Relaxed crystal structures

Cr3P (I-4), relaxed in r2SCAN:
{"group": "I-4", "cell": {"a": 9.484, "c": 4.594}, "sites": [["Cr", "8g", 0.0325, 0.1378, 0.2409], ["Cr", "8g", 0.0782, 0.6071, 0.0055], ["Cr", "8g", 0.1667, 0.7156, 0.4765], ["P", "8g", 0.0481, 0.2027, 0.7427]]}

Cr3P (I-4), relaxed in PBEsol:
{"group": "I-4", "cell": {"a": 8.99, "c": 4.442}, "sites": [["Cr", "8g", 0.0289, 0.1419, 0.2492], ["Cr", "8g", 0.0756, 0.601, 0.0141], ["Cr", "8g", 0.167, 0.7221, 0.4799], ["P", "8g", 0.0441, 0.2097, 0.7534]]}
